Relaxed point defects in Cd5OS4 (I-4m2)

Each is one defect in a periodic cell, named by the atoms that it adds and removes. Nearby atoms may have rearranged, and its site needn't be the most stable one. Unless it was free, the lattice is the bulk crystal's, which may come from another functional.

One Cd vacancy (Cd44O9S36), relaxed in r2SCAN:
89
Lattice="12.2781 0 0 0 12.2781 0 -18.4171 -18.4171 13.8195" pbc="T T T"
Cd 4.123 -0.005 0.012
Cd 12.277 0.066 0
Cd 4.105 4.02 0.014
Cd 8.19 4.04 0.032
Cd -0.002 4.031 0.081
Cd 4.056 8.189 0.065
S 8.116 6.171 1.416
S 8.166 10.271 1.443
S 4.085 -2.035 1.549
S 4.078 6.093 1.484
S 0.001 6.155 1.477
S 0.127 10.256 1.473
S -0.002 2.01 1.605
S 4.076 2.004 1.563
S 8.269 2.015 1.577
Cd -1.991 -2.415 2.636
Cd -2.108 6.243 2.867
Cd 6.147 -2.066 3.022
Cd 6.162 2.044 2.993
Cd 2.044 6.027 2.996
Cd 6.119 6.154 2.989
Cd 2.05 1.835 3.132
Cd 2.086 -1.996 3.183
Cd -2.016 2.014 3.189
S -2.217 4.259 4.358
S 2.092 -4.195 4.455
S -2.06 -4.05 4.461
S 6.157 -4.102 4.504
S -5.938 -0.004 4.483
S 1.977 3.993 4.527
S 6.107 4.105 4.458
S 1.92 -0.065 4.746
S -1.394 0.752 5.353
Cd 4.171 -0.027 5.764
Cd -0.185 4.127 5.784
Cd 0.032 -4.281 5.921
Cd -3.844 0.13 5.9
Cd 4.072 4.118 5.936
Cd 4.098 -4.101 6.005
Cd -4.084 -4.026 6.017
Cd -4.142 4.171 5.978
O -0.98 1.983 6.378
O -8.13 -2.029 6.842
O -4.02 -1.943 6.827
O -8.05 2.035 6.815
O -0.039 -6.276 6.923
O -8.193 -6.159 6.919
O -4.106 -6.08 6.925
O 0.029 -2.428 6.945
O -4.198 2.15 6.908
Cd 2.007 -1.977 7.559
Cd -6.075 -1.96 7.742
Cd -1.903 -1.951 7.663
Cd -10.255 -6.164 7.829
Cd -6.122 -10.238 7.895
Cd -6.153 -6.108 7.861
Cd -2.07 -6.087 7.876
Cd -2.387 -10.223 8.131
Cd -9.665 -10.38 8.179
S -10.187 -4.064 9.228
S -10.262 -8.248 9.302
S -6.112 -4.016 9.272
S -2.074 -4.01 9.286
S -10.248 -12.415 9.383
S -6.163 -12.284 9.371
S -2.076 -12.338 9.381
S -6.162 -8.158 9.351
S -2.065 -8.12 9.386
Cd -12.251 -4.068 10.681
Cd -8.182 -4.08 10.731
Cd -8.209 -8.158 10.838
Cd -4.081 -4.082 10.789
Cd -8.188 -12.37 10.892
Cd -4.12 -12.354 10.87
Cd -12.315 -12.308 10.87
Cd -12.287 -8.18 10.855
Cd -4.133 -8.14 10.867
S -12.264 -14.386 12.332
S -16.342 -10.237 12.294
S -12.338 -10.23 12.322
S -8.179 -10.236 12.309
S -16.36 -6.1 12.345
S -12.269 -6.092 12.285
S -8.169 -6.106 12.299
S -16.389 -14.374 12.38
S -8.169 -14.401 12.371
Cd -10.267 -10.21 13.743
Cd -10.224 -18.337 13.773
Cd -6.092 -10.233 13.776
